Relaxed structures from a DFT study of these cases:
- the reaction Hf(NEtMe)4 → Hf(NEtMe)3* + NEtMe* (Hf(NEtMe)4 = tetrakis(ethylmethylamido)hafnium) on bare Ru(0001)
- the reaction Hf(NEtMe)4 → C12H31HfN4* + H* (by C-H scission; Hf(NEtMe)4 = tetrakis(ethylmethylamido)hafnium) on bare Ru(0001)
- tetrakis(ethylmethylamido)hafnium adsorbed on bare Ru(0001)

They can include metastable forms and reference structures, such as a clean host or a free molecule. Learned potentials proposed many of the starting structures, and made any amorphous part.

A slab (C12H32HfN4Ru64), relaxed in r2SCAN+rVV10 with the first 32 atoms held:
113
Lattice="10.788 0 0 -5.394 9.3427 0 0 0 30" pbc="T T F"
Ru 0 1.557 6
Ru 2.697 1.557 6
Ru 5.394 1.557 6
Ru 8.091 1.557 6
Ru -1.348 3.893 6
Ru 1.348 3.893 6
Ru 4.045 3.893 6
Ru 6.743 3.893 6
Ru -2.697 6.228 6
Ru 0 6.228 6
Ru 2.697 6.228 6
Ru 5.394 6.228 6
Ru -4.045 8.564 6
Ru -1.348 8.564 6
Ru 1.348 8.564 6
Ru 4.045 8.564 6
Ru 1.348 0.779 8.126
Ru 4.045 0.779 8.126
Ru 6.743 0.779 8.126
Ru 9.44 0.779 8.126
Ru 0 3.114 8.126
Ru 2.697 3.114 8.126
Ru 5.394 3.114 8.126
Ru 8.091 3.114 8.126
Ru -1.348 5.45 8.126
Ru 1.348 5.45 8.126
Ru 4.045 5.45 8.126
Ru 6.743 5.45 8.126
Ru -2.697 7.786 8.126
Ru 0 7.786 8.126
Ru 2.697 7.786 8.126
Ru 5.394 7.786 8.126
Ru -0.009 1.556 10.241
Ru 2.701 1.554 10.239
Ru -1.357 3.89 10.233
Ru 4.049 3.887 10.24
Ru -2.705 6.225 10.242
Ru 5.398 6.227 10.247
Ru -4.048 8.564 10.238
Ru -1.349 8.569 10.241
Ru 1.35 8.577 10.249
Ru 4.042 8.571 10.241
Ru 5.41 1.569 10.278
Ru 8.073 1.574 10.28
Ru 1.348 3.893 10.257
Ru 6.738 3.879 10.283
Ru 0.001 6.23 10.254
Ru 2.693 6.233 10.259
Ru 1.347 0.751 12.278
Ru 4.015 0.752 12.279
Ru 9.463 0.75 12.278
Ru 0.023 3.112 12.283
Ru 2.665 3.102 12.276
Ru -1.338 5.481 12.277
Ru 1.346 5.463 12.28
Ru 4.029 5.479 12.294
Ru 6.749 5.493 12.287
Ru -2.708 7.799 12.283
Ru -0.008 7.771 12.271
Ru 2.706 7.772 12.281
Ru 5.399 7.806 12.285
Ru 6.74 0.707 12.467
Ru 5.322 3.142 12.451
Ru 8.139 3.176 12.479
H 0.01 3.247 14.4
H 3.656 5.12 14.352
H -1.236 5.386 14.381
H 2.738 3.012 14.463
H -0.875 1.703 14.571
N 4.829 3.391 14.649
H 5.397 5.403 14.605
H 7.181 5.971 14.64
H -0.682 9.159 14.599
N 6.742 0.358 14.689
N 8.691 3.452 14.681
H 3.731 1.572 14.772
H 0.564 6.986 14.826
H 8.844 0.274 14.875
Hf 6.773 2.479 14.866
C -0.848 2.735 14.916
C 4.559 4.804 14.948
H 2.684 8.051 14.906
C 3.636 2.63 15.012
C -1.843 4.829 15.143
C 2.566 9.095 15.238
C 0.149 9.068 15.309
C -3.049 5.643 15.528
C 0.278 7.601 15.688
H -0.562 2.742 15.98
H -1.159 4.777 16.002
H -2.735 6.562 16.028
H -0.697 7.257 16.035
H 3.385 2.731 16.075
H 5.263 0.283 16.212
H 7.086 5.092 16.209
H 2.566 9.124 16.336
C 4.252 5.159 16.399
H 4.221 6.247 16.488
H 0.999 7.433 16.49
H 3.29 4.772 16.736
N 6.871 2.554 16.973
H 5.033 4.78 17.062
H 4.873 1.979 17.199
H 8.761 3.441 17.224
C 5.747 2.182 17.822
C 7.988 2.95 17.808
H 6.32 0.11 18.158
H 8.463 2.106 18.327
H 5.464 3.038 18.461
H 7.667 3.662 18.587
C 5.988 0.977 18.733
H 5.067 0.709 19.256
H 6.746 1.189 19.488

A slab (C12H32HfN4Ru64), relaxed in r2SCAN+rVV10 with the first 32 atoms held:
113
Lattice="10.788 0 0 -5.394 9.3427 0 0 0 30" pbc="T T F"
Ru 0 1.557 6
Ru 2.697 1.557 6
Ru 5.394 1.557 6
Ru 8.091 1.557 6
Ru -1.348 3.893 6
Ru 1.348 3.893 6
Ru 4.045 3.893 6
Ru 6.743 3.893 6
Ru -2.697 6.228 6
Ru 0 6.228 6
Ru 2.697 6.228 6
Ru 5.394 6.228 6
Ru -4.045 8.564 6
Ru -1.348 8.564 6
Ru 1.348 8.564 6
Ru 4.045 8.564 6
Ru 1.348 0.779 8.126
Ru 4.045 0.779 8.126
Ru 6.743 0.779 8.126
Ru 9.44 0.779 8.126
Ru 0 3.114 8.126
Ru 2.697 3.114 8.126
Ru 5.394 3.114 8.126
Ru 8.091 3.114 8.126
Ru -1.348 5.45 8.126
Ru 1.348 5.45 8.126
Ru 4.045 5.45 8.126
Ru 6.743 5.45 8.126
Ru -2.697 7.786 8.126
Ru 0 7.786 8.126
Ru 2.697 7.786 8.126
Ru 5.394 7.786 8.126
Ru 5.385 1.556 10.241
Ru 8.099 1.557 10.246
Ru -1.345 3.887 10.238
Ru 4.036 3.892 10.242
Ru 0.005 6.226 10.242
Ru 2.69 6.227 10.243
Ru -4.046 8.574 10.242
Ru -1.351 8.572 10.24
Ru 1.347 8.565 10.241
Ru 4.043 8.571 10.24
Ru 0.012 1.568 10.278
Ru 2.683 1.568 10.273
Ru 1.344 3.876 10.278
Ru 6.743 3.895 10.261
Ru -2.702 6.231 10.261
Ru 5.393 6.228 10.261
Ru 4.076 0.756 12.277
Ru 6.741 0.761 12.285
Ru 9.397 0.768 12.282
Ru 5.418 3.116 12.285
Ru 8.064 3.105 12.287
Ru -1.363 5.475 12.285
Ru 1.355 5.493 12.277
Ru 4.053 5.475 12.285
Ru 6.732 5.453 12.287
Ru -2.687 7.773 12.282
Ru 0.015 7.808 12.281
Ru 2.671 7.797 12.283
Ru 5.376 7.764 12.282
Ru 1.347 0.715 12.44
Ru -0.063 3.138 12.472
Ru 2.755 3.153 12.452
H -1.488 5.324 14.32
H 5.453 7.877 14.431
H 8.185 3.247 14.512
H 5.308 3.297 14.514
H 0.298 5.422 14.459
H 3.933 5.353 14.493
H -2.93 7.801 14.523
H 10.004 0.073 14.642
N 1.303 0.237 14.628
H 4.508 1.72 14.722
N 3.187 3.375 14.661
N -0.493 3.496 14.683
H 2.216 5.222 14.837
H -1.995 9.288 14.793
Hf 1.318 2.369 14.854
C -0.587 4.941 14.89
H 9.073 1.788 14.987
C 4.464 2.768 15.021
C -2.933 8.79 15.043
C 5.479 8.849 14.994
C 9.046 2.869 15.112
C 3.183 4.781 15.097
H 4.669 2.838 16.096
H -2.945 8.57 16.117
H 8.805 3.096 16.157
C -0.761 5.472 16.308
H -0.766 6.564 16.253
C 5.3 8.512 16.47
C 3.481 5.033 16.571
H 4.279 8.159 16.622
H 3.099 1.334 16.744
H 4.535 4.896 16.813
H -1.698 5.16 16.772
H 3.22 6.067 16.807
H 5.976 7.722 16.804
H 0.072 5.166 16.942
N 1.257 2.35 16.956
H 0.062 0.056 17.085
H 2.878 4.376 17.198
C 2.414 1.679 17.524
H -0.605 3.066 17.523
C 0.276 2.627 17.987
H 2.125 0.79 18.11
H 3.009 2.324 18.186
H -0.059 1.681 18.454
H 1.118 4.498 18.725
C 0.748 3.547 19.115
H 1.545 3.094 19.705
H -0.082 3.759 19.793

A slab (C12H32HfN4Ru64), relaxed in r2SCAN+rVV10 with the first 32 atoms held:
113
Lattice="10.788 0 0 -5.394 9.3427 0 0 0 30" pbc="T T F"
Ru 0 1.557 6
Ru 2.697 1.557 6
Ru 5.394 1.557 6
Ru 8.091 1.557 6
Ru -1.348 3.893 6
Ru 1.348 3.893 6
Ru 4.045 3.893 6
Ru 6.743 3.893 6
Ru -2.697 6.228 6
Ru 0 6.228 6
Ru 2.697 6.228 6
Ru 5.394 6.228 6
Ru -4.045 8.564 6
Ru -1.348 8.564 6
Ru 1.348 8.564 6
Ru 4.045 8.564 6
Ru 1.348 0.779 8.126
Ru 4.045 0.779 8.126
Ru 6.743 0.779 8.126
Ru 9.44 0.779 8.126
Ru 0 3.114 8.126
Ru 2.697 3.114 8.126
Ru 5.394 3.114 8.126
Ru 8.091 3.114 8.126
Ru -1.348 5.45 8.126
Ru 1.348 5.45 8.126
Ru 4.045 5.45 8.126
Ru 6.743 5.45 8.126
Ru -2.697 7.786 8.126
Ru 0 7.786 8.126
Ru 2.697 7.786 8.126
Ru 5.394 7.786 8.126
Ru 5.394 1.561 10.238
Ru 8.088 1.559 10.241
Ru -1.336 3.897 10.246
Ru -2.7 6.232 10.244
Ru 5.394 6.233 10.245
Ru -4.052 8.564 10.246
Ru 1.347 8.565 10.239
Ru 0.013 1.571 10.259
Ru 2.684 1.568 10.255
Ru 1.35 3.89 10.306
Ru 4.022 3.894 10.255
Ru 6.739 3.893 10.251
Ru 0.005 6.214 10.257
Ru 2.687 6.215 10.256
Ru -1.346 8.567 10.254
Ru 4.041 8.567 10.253
Ru 1.349 0.753 12.289
Ru 4.06 0.762 12.281
Ru 6.738 0.779 12.282
Ru 9.425 0.765 12.29
Ru 5.411 3.12 12.278
Ru 8.061 3.121 12.276
Ru -1.378 5.473 12.277
Ru 4.068 5.466 12.277
Ru 6.739 5.479 12.279
Ru -2.713 7.772 12.282
Ru -0.008 7.801 12.287
Ru 2.696 7.81 12.281
Ru 5.409 7.774 12.281
Ru -0.096 3.077 12.448
Ru 2.779 3.046 12.497
Ru 1.347 5.541 12.454
H 4.257 0.911 14.385
H 9.171 1.063 14.378
H 5.36 3.216 14.532
H 8.118 3.182 14.517
H 1.894 0.18 14.624
N -0.563 2.882 14.618
H 3.487 6.243 14.561
H 0.25 7.736 14.568
H 2.557 7.726 14.621
H 0.123 0.91 14.699
N 3.273 2.783 14.696
H 4.33 4.635 14.748
H -1.719 4.663 14.714
N 1.407 5.956 14.655
Hf 1.379 3.804 14.824
H -0.688 6.267 14.871
C -0.76 1.473 14.987
C -1.764 3.615 15.01
C 4.443 3.594 15.044
C 2.62 6.697 15.049
C 3.598 1.415 15.144
C 0.26 6.753 15.096
C 2.455 0.507 15.51
H 4.265 1.499 16.014
H -2.54 8.934 15.957
H -1.951 3.558 16.09
H 4.656 3.55 16.123
H 1.78 0.98 16.226
H 0.302 6.974 16.169
C 9.695 1.194 16.449
C 2.894 6.794 16.546
H 9.796 0.122 16.631
H 8.675 1.478 16.712
H 3.9 7.195 16.693
N 1.438 3.684 16.92
H -0.289 4.894 16.854
H 2.848 5.803 17.002
H -0.397 1.723 17.101
H 2.196 7.452 17.066
H 3.225 2.721 17.349
C 0.372 4.415 17.581
C 2.407 3.202 17.886
H -0.271 3.78 18.207
H 0.768 5.216 18.228
H 1.448 1.329 18.447
H 2.852 4.055 18.433
C 1.872 2.214 18.925
H 2.685 1.888 19.578
H 1.104 2.66 19.557

A slab (C12H32HfN4Ru64), relaxed in r2SCAN+rVV10 with the first 32 atoms held:
113
Lattice="10.788 0 0 -5.394 9.3427 0 0 0 30" pbc="T T F"
Ru 0 1.557 6
Ru 2.697 1.557 6
Ru 5.394 1.557 6
Ru 8.091 1.557 6
Ru -1.348 3.893 6
Ru 1.348 3.893 6
Ru 4.045 3.893 6
Ru 6.743 3.893 6
Ru -2.697 6.228 6
Ru 0 6.228 6
Ru 2.697 6.228 6
Ru 5.394 6.228 6
Ru -4.045 8.564 6
Ru -1.348 8.564 6
Ru 1.348 8.564 6
Ru 4.045 8.564 6
Ru 1.348 0.779 8.126
Ru 4.045 0.779 8.126
Ru 6.743 0.779 8.126
Ru 9.44 0.779 8.126
Ru 0 3.114 8.126
Ru 2.697 3.114 8.126
Ru 5.394 3.114 8.126
Ru 8.091 3.114 8.126
Ru -1.348 5.45 8.126
Ru 1.348 5.45 8.126
Ru 4.045 5.45 8.126
Ru 6.743 5.45 8.126
Ru -2.697 7.786 8.126
Ru 0 7.786 8.126
Ru 2.697 7.786 8.126
Ru 5.394 7.786 8.126
Ru 2.705 1.558 10.25
Ru 4.04 3.893 10.25
Ru -2.692 6.229 10.24
Ru -4.047 8.573 10.232
Ru -1.345 8.557 10.241
Ru 1.347 8.57 10.228
Ru 4.04 8.57 10.248
Ru -0.009 1.567 10.267
Ru 5.389 1.553 10.257
Ru 8.093 1.567 10.264
Ru -1.349 3.904 10.261
Ru 1.343 3.89 10.255
Ru 6.736 3.89 10.261
Ru -0.008 6.232 10.251
Ru 2.706 6.233 10.251
Ru 5.39 6.226 10.261
Ru 1.337 0.772 12.297
Ru 6.76 0.769 12.295
Ru 9.422 0.777 12.305
Ru -0.028 3.097 12.296
Ru 2.699 3.121 12.281
Ru 5.383 3.123 12.311
Ru 8.084 3.094 12.302
Ru 1.357 5.467 12.318
Ru 4.064 5.464 12.295
Ru 6.72 5.469 12.295
Ru -2.737 7.776 12.279
Ru 0.014 7.813 12.283
Ru 2.704 7.803 12.292
Ru 5.386 7.784 12.297
Ru 4.036 0.756 12.415
Ru -1.352 5.491 12.429
H 1.14 6.094 14.184
H 1.718 0.729 14.405
H 2.378 2.412 14.536
H 4.806 2.729 14.506
N 3.83 0.851 14.572
H 1.852 4.451 14.605
N -1.343 5.505 14.615
H -0.316 3.676 14.748
H 7.329 5.296 14.685
H 8.224 3.769 14.819
Hf -1.428 7.866 14.839
H 1.54 9.014 14.847
C 2.502 1.36 14.875
C 1.161 5.235 14.917
H 6.309 7.037 14.855
H 5.818 1.36 14.98
C 4.825 1.788 15.118
C -2.554 4.841 15.101
C -0.234 4.704 15.169
H 5.389 9.274 15.531
H 2.267 7.683 15.699
H 1.61 5.725 15.78
C 1.545 8.51 15.821
H 2.265 1.333 15.946
C 6.393 7.375 15.895
H 4.328 7.913 15.852
N -3.042 7.869 16.109
N 0.219 7.964 16.062
C 5.272 8.375 16.143
H -2.623 4.901 16.199
H -0.394 4.589 16.253
H 8.374 0.607 16.519
H 6.215 6.488 16.53
C 4.622 2.212 16.568
H 3.732 2.83 16.695
C 7.472 0.116 16.889
H 5.48 2.807 16.885
H 6.742 0.886 17.135
H 4.542 1.345 17.228
H 5.19 8.67 17.191
C 0.144 7.268 17.336
H -0.779 6.686 17.412
H 0.985 6.568 17.463
C -2.875 8.387 17.456
H -1.859 8.749 17.613
H -3.547 9.23 17.662
H 2.342 8.933 17.81
H -3.08 7.617 18.217
H 0.171 7.952 18.195

A slab (C12H32HfN4Ru64), relaxed in r2SCAN+rVV10 with the first 32 atoms held:
113
Lattice="10.788 0 0 -5.394 9.3427 0 0 0 30" pbc="T T F"
Ru 0 1.557 6
Ru 2.697 1.557 6
Ru 5.394 1.557 6
Ru 8.091 1.557 6
Ru -1.348 3.893 6
Ru 1.348 3.893 6
Ru 4.045 3.893 6
Ru 6.743 3.893 6
Ru -2.697 6.228 6
Ru 0 6.228 6
Ru 2.697 6.228 6
Ru 5.394 6.228 6
Ru -4.045 8.564 6
Ru -1.348 8.564 6
Ru 1.348 8.564 6
Ru 4.045 8.564 6
Ru 1.348 0.779 8.126
Ru 4.045 0.779 8.126
Ru 6.743 0.779 8.126
Ru 9.44 0.779 8.126
Ru 0 3.114 8.126
Ru 2.697 3.114 8.126
Ru 5.394 3.114 8.126
Ru 8.091 3.114 8.126
Ru -1.348 5.45 8.126
Ru 1.348 5.45 8.126
Ru 4.045 5.45 8.126
Ru 6.743 5.45 8.126
Ru -2.697 7.786 8.126
Ru 0 7.786 8.126
Ru 2.697 7.786 8.126
Ru 5.394 7.786 8.126
Ru 1.344 3.877 10.248
Ru 4.047 3.894 10.245
Ru 6.741 3.895 10.245
Ru -0.003 6.231 10.233
Ru 2.693 6.231 10.245
Ru 5.391 6.226 10.242
Ru -1.351 8.565 10.242
Ru 1.346 8.564 10.238
Ru 4.054 8.584 10.249
Ru -0.001 1.562 10.317
Ru 2.672 1.557 10.266
Ru 5.39 1.553 10.254
Ru 8.103 1.564 10.258
Ru -1.343 3.874 10.253
Ru -2.699 6.23 10.25
Ru -4.058 8.58 10.266
Ru 4.063 0.773 12.291
Ru 6.71 0.775 12.279
Ru 2.714 3.135 12.285
Ru 5.399 3.132 12.281
Ru 8.06 3.116 12.287
Ru 4.066 5.43 12.27
Ru 6.707 5.441 12.276
Ru -1.36 5.467 12.279
Ru 1.361 5.469 12.268
Ru -2.688 7.773 12.283
Ru -0.008 7.797 12.275
Ru 2.687 7.781 12.279
Ru 5.4 7.76 12.274
Ru 1.412 0.709 12.491
Ru 9.341 0.762 12.472
Ru 0.018 3.227 12.484
H 1.28 5.542 14.343
H 2.701 7.813 14.317
H -1.15 5.624 14.352
H -3.116 7.116 14.42
H 4.506 7.805 14.409
H 6.87 0.41 14.592
H 3.469 1.923 14.582
H 2.935 3.732 14.555
H -2.111 4.119 14.578
H 3.917 0.219 14.662
N 8.985 0.388 14.673
N 1.829 0.592 14.744
H 7.3 2.824 14.726
N -0.001 3.851 14.65
Hf -0.022 1.678 14.827
C 3.606 8.282 14.811
C -1.209 4.633 14.887
C 3.205 0.976 15.043
C 1.097 4.726 15.099
C 7.678 0.767 15.273
C -3.024 7.53 15.44
C 2.399 4.069 15.454
H 5.869 8.49 15.475
C 7.429 2.21 15.625
C -3.874 8.773 15.615
H -1.97 7.711 15.651
H 3.061 4.796 15.932
H -1.308 4.917 15.947
H 3.491 7.958 15.86
H 0.738 5.299 15.966
H 3.371 1.056 16.13
H 2.258 3.229 16.136
H -3.382 6.746 16.114
H 7.562 0.169 16.188
H 6.482 2.272 16.169
H 8.22 2.617 16.258
H -3.779 9.118 16.654
N -0.212 1.832 16.926
H 4.432 9.206 17.088
H 0.215 3.851 17.193
C 10.054 0.727 17.711
C 0.006 2.972 17.8
H 9.122 1.014 18.228
H 2.077 2.555 18.296
H -0.921 3.196 18.358
H -0.035 0.379 18.485
C 1.145 2.804 18.809
H 1.298 3.73 19.368
H 0.939 2.015 19.532

A slab (C12H32HfN4Ru64), relaxed in r2SCAN+rVV10 with the first 32 atoms held:
113
Lattice="10.788 0 0 -5.394 9.3427 0 0 0 30" pbc="T T F"
Ru 0 1.557 6
Ru 2.697 1.557 6
Ru 5.394 1.557 6
Ru 8.091 1.557 6
Ru -1.348 3.893 6
Ru 1.348 3.893 6
Ru 4.045 3.893 6
Ru 6.743 3.893 6
Ru -2.697 6.228 6
Ru 0 6.228 6
Ru 2.697 6.228 6
Ru 5.394 6.228 6
Ru -4.045 8.564 6
Ru -1.348 8.564 6
Ru 1.348 8.564 6
Ru 4.045 8.564 6
Ru 1.348 0.779 8.126
Ru 4.045 0.779 8.126
Ru 6.743 0.779 8.126
Ru 9.44 0.779 8.126
Ru 0 3.114 8.126
Ru 2.697 3.114 8.126
Ru 5.394 3.114 8.126
Ru 8.091 3.114 8.126
Ru -1.348 5.45 8.126
Ru 1.348 5.45 8.126
Ru 4.045 5.45 8.126
Ru 6.743 5.45 8.126
Ru -2.697 7.786 8.126
Ru 0 7.786 8.126
Ru 2.697 7.786 8.126
Ru 5.394 7.786 8.126
Ru 2.688 1.547 10.24
Ru -1.346 3.889 10.243
Ru 1.341 3.894 10.236
Ru -2.699 6.238 10.239
Ru -0.002 6.231 10.236
Ru 2.697 6.236 10.237
Ru 5.39 6.237 10.234
Ru -1.358 8.568 10.243
Ru 1.354 8.564 10.246
Ru 0.001 1.535 10.281
Ru 5.392 1.559 10.26
Ru 8.103 1.556 10.256
Ru 4.044 3.89 10.256
Ru 6.739 3.891 10.258
Ru -4.068 8.568 10.282
Ru 4.056 8.581 10.289
Ru 4.069 0.777 12.283
Ru 6.713 0.784 12.293
Ru 2.701 3.131 12.277
Ru 5.394 3.107 12.281
Ru 8.079 3.137 12.286
Ru -0.02 3.16 12.274
Ru 4.026 5.43 12.271
Ru 6.754 5.437 12.28
Ru -1.319 5.463 12.275
Ru 1.324 5.475 12.271
Ru -2.656 7.784 12.283
Ru -0.015 7.773 12.28
Ru 2.666 7.757 12.284
Ru 1.417 0.777 12.465
Ru 9.388 0.848 12.488
Ru 5.358 7.711 12.475
H 2.644 3.083 14.317
H 6.542 5.303 14.349
H 0.834 3.065 14.379
H 8.508 3.794 14.448
H 4.112 5.371 14.364
H -3.294 6.821 14.546
H 1.929 8.972 14.537
H 3.889 1.164 14.614
H 6.863 1.333 14.64
H 2.444 7.153 14.599
N 1.775 1.159 14.685
N 5.385 7.066 14.662
N 8.95 0.967 14.755
C 1.738 2.608 14.8
H -1.9 8.089 14.777
C 6.603 6.297 14.876
Hf 5.398 9.223 14.859
C 7.571 0.572 15.02
C 4.299 6.181 15.122
C 3.085 0.805 15.295
H -0.506 2.41 15.528
C 8.387 3.366 15.458
C 2.997 6.831 15.492
C 9.235 2.122 15.641
H 7.327 3.179 15.635
C -2.044 8.712 15.666
H 1.827 2.951 15.847
H 6.731 6.021 15.935
H 4.674 5.61 15.983
H 2.351 6.104 15.99
H 7.381 0.469 16.101
H 3.185 1.416 16.205
H -2.066 4.138 16.157
H 3.141 7.681 16.164
H -1.101 8.67 16.219
H -2.834 8.302 16.3
H 9.117 1.769 16.675
N -5.2 9.072 16.953
H 0.923 1.706 17.108
H 5.201 7.044 17.217
C 0.702 0.844 17.735
C 5.405 7.924 17.824
H 1.635 0.569 18.256
H -4.441 7.714 18.364
H 3.338 8.306 18.362
H -0.004 1.189 18.504
C 4.284 8.067 18.855
H 4.154 7.133 19.407
H 4.491 8.852 19.584

A slab (C12H32HfN4Ru64), relaxed in r2SCAN+rVV10 with the first 32 atoms held:
113
Lattice="10.788 0 0 -5.394 9.3427 0 0 0 30" pbc="T T F"
Ru 0 1.557 6
Ru 2.697 1.557 6
Ru 5.394 1.557 6
Ru 8.091 1.557 6
Ru -1.348 3.893 6
Ru 1.348 3.893 6
Ru 4.045 3.893 6
Ru 6.743 3.893 6
Ru -2.697 6.228 6
Ru 0 6.228 6
Ru 2.697 6.228 6
Ru 5.394 6.228 6
Ru -4.045 8.564 6
Ru -1.348 8.564 6
Ru 1.348 8.564 6
Ru 4.045 8.564 6
Ru 1.348 0.779 8.126
Ru 4.045 0.779 8.126
Ru 6.743 0.779 8.126
Ru 9.44 0.779 8.126
Ru 0 3.114 8.126
Ru 2.697 3.114 8.126
Ru 5.394 3.114 8.126
Ru 8.091 3.114 8.126
Ru -1.348 5.45 8.126
Ru 1.348 5.45 8.126
Ru 4.045 5.45 8.126
Ru 6.743 5.45 8.126
Ru -2.697 7.786 8.126
Ru 0 7.786 8.126
Ru 2.697 7.786 8.126
Ru 5.394 7.786 8.126
Ru 8.1 1.55 10.248
Ru 5.391 1.556 10.236
Ru -1.346 3.899 10.234
Ru 4.042 3.89 10.236
Ru -2.708 6.234 10.227
Ru -0.009 6.223 10.24
Ru -4.047 8.576 10.247
Ru -1.351 8.568 10.239
Ru 1.353 8.562 10.245
Ru 4.039 8.565 10.243
Ru 0.015 1.552 10.27
Ru 2.685 1.568 10.274
Ru 1.356 3.877 10.265
Ru 6.748 3.892 10.252
Ru 2.696 6.224 10.257
Ru 5.39 6.227 10.26
Ru 4.065 0.74 12.271
Ru 6.747 0.762 12.285
Ru 9.4 0.76 12.284
Ru 5.439 3.111 12.273
Ru 8.078 3.094 12.284
Ru 6.73 5.439 12.302
Ru 1.318 5.489 12.302
Ru 4.075 5.469 12.294
Ru -2.682 7.785 12.294
Ru 0.014 7.833 12.281
Ru 2.686 7.796 12.285
Ru 5.377 7.768 12.276
Ru 1.346 0.711 12.446
Ru -0.042 3.105 12.381
Ru 2.787 3.137 12.44
Ru -1.29 5.461 12.377
H -2.704 6.163 13.338
C -0.29 5.13 14.236
H 0.834 5.364 14.172
H 8.306 3.524 14.397
H 4.173 5.256 14.357
H 9.864 0.36 14.538
H 5.421 2.983 14.495
N -0.352 3.688 14.5
H 4.423 1.52 14.634
N 3.316 3.325 14.635
H 5.204 8.104 14.59
N 1.171 0.373 14.692
Hf 1.364 2.494 14.834
H -3.242 7.847 14.786
C 4.507 2.556 14.974
H 2.527 5.232 15.013
C 5.265 9.122 15.038
H -2.177 9.237 14.973
C -1.625 3.259 15.063
C 3.488 4.719 15.073
H -0.501 7.065 15.126
H 9.148 2.18 15.216
C -3.164 8.853 15.229
C -0.729 6.029 15.389
H -1.803 5.965 15.568
H -1.84 3.755 16.015
H 4.709 2.555 16.052
H -0.198 5.781 16.317
H -3.236 8.747 16.317
H 5.156 4.689 16.482
C 4.095 4.94 16.453
C 4.931 9.023 16.523
H 3.897 8.686 16.624
H 3.999 5.998 16.704
H 2.939 1.412 16.896
N 1.27 2.708 16.91
H -0.362 0.654 17.009
H 5.567 8.306 17.045
H 3.567 4.361 17.211
H -0.459 3.78 17.325
C 2.271 1.917 17.602
C 0.405 3.384 17.857
H 1.424 5.299 17.933
H 1.813 1.131 18.225
H 2.919 2.513 18.26
H 0.011 2.655 18.589
C 1.059 4.535 18.624
H 1.901 4.2 19.232
H 0.334 5 19.295

A slab (C12H32HfN4Ru64), relaxed in r2SCAN+rVV10 with the first 32 atoms held:
113
Lattice="10.788 0 0 -5.394 9.3427 0 0 0 30" pbc="T T F"
Ru 0 1.557 6
Ru 2.697 1.557 6
Ru 5.394 1.557 6
Ru 8.091 1.557 6
Ru -1.348 3.893 6
Ru 1.348 3.893 6
Ru 4.045 3.893 6
Ru 6.743 3.893 6
Ru -2.697 6.228 6
Ru 0 6.228 6
Ru 2.697 6.228 6
Ru 5.394 6.228 6
Ru -4.045 8.564 6
Ru -1.348 8.564 6
Ru 1.348 8.564 6
Ru 4.045 8.564 6
Ru 1.348 0.779 8.126
Ru 4.045 0.779 8.126
Ru 6.743 0.779 8.126
Ru 9.44 0.779 8.126
Ru 0 3.114 8.126
Ru 2.697 3.114 8.126
Ru 5.394 3.114 8.126
Ru 8.091 3.114 8.126
Ru -1.348 5.45 8.126
Ru 1.348 5.45 8.126
Ru 4.045 5.45 8.126
Ru 6.743 5.45 8.126
Ru -2.697 7.786 8.126
Ru 0 7.786 8.126
Ru 2.697 7.786 8.126
Ru 5.394 7.786 8.126
Ru 0.002 1.547 10.21
Ru 5.387 1.555 10.241
Ru 8.08 1.554 10.246
Ru 4.039 3.89 10.241
Ru -2.696 6.234 10.244
Ru 0 6.231 10.235
Ru 2.699 6.229 10.237
Ru 5.393 6.223 10.244
Ru 1.345 8.563 10.242
Ru 4.046 8.578 10.244
Ru 2.686 1.531 10.292
Ru -1.352 3.895 10.254
Ru 1.355 3.885 10.252
Ru 6.74 3.899 10.258
Ru -4.026 8.58 10.282
Ru -1.365 8.576 10.271
Ru 6.77 0.77 12.285
Ru 9.47 0.812 12.321
Ru 0.012 3.149 12.277
Ru 2.684 3.14 12.301
Ru 5.41 3.145 12.279
Ru 8.074 3.127 12.276
Ru -1.335 5.421 12.275
Ru 6.734 5.428 12.286
Ru 1.368 5.476 12.281
Ru 4.035 5.451 12.281
Ru 5.366 7.746 12.273
Ru 0.036 7.767 12.27
Ru 2.686 7.758 12.277
Ru 4.1 0.834 12.441
Ru -2.686 7.709 12.451
Ru 1.282 0.765 12.583
N -0.246 0.891 14.141
H 0.027 3.004 14.296
H 4.688 8.184 14.382
H 6.633 0.987 14.46
H 5.259 3.085 14.495
H 2.625 3.175 14.542
H -1.322 5.598 14.527
H -0.464 7.129 14.563
N 4.517 1.106 14.69
N -2.557 7.294 14.681
H 0.434 8.769 14.746
Hf 2.653 0.077 14.776
H 8.403 2.566 14.827
H 6.166 6.827 14.839
C -0.271 2.137 14.934
H 7.24 5.435 14.876
C 5.798 0.482 15.007
C -1.308 6.601 15.021
C 4.871 9.077 14.998
C 4.608 2.498 15.187
C -3.663 6.481 15.213
C 3.307 3.232 15.41
C 9.193 2.491 15.587
H 3.507 4.296 15.558
H 3.957 9.218 15.585
H 0.531 2.108 15.685
H -5.105 8.849 15.703
H 6.051 0.598 16.074
H 5.163 2.48 16.137
H -1.501 3.464 16.075
H 8.88 1.767 16.342
H 2.763 2.839 16.273
H -3.682 6.495 16.309
C -1.016 6.384 16.501
H -0.033 5.914 16.593
N 2.168 0.379 16.818
H 4.277 0.182 17.003
H -1.746 5.732 16.98
H -0.994 7.328 17.048
H 0.173 0.923 17.216
C 3.398 0.418 17.605
C 1.049 0.542 17.74
H 5.657 7.865 17.756
H 3.568 1.415 18.046
H -2.008 9.039 18.432
H 1.305 1.312 18.486
C -4.743 8.6 18.465
H -3.894 8.149 18.982
H 5.269 8.799 19.209
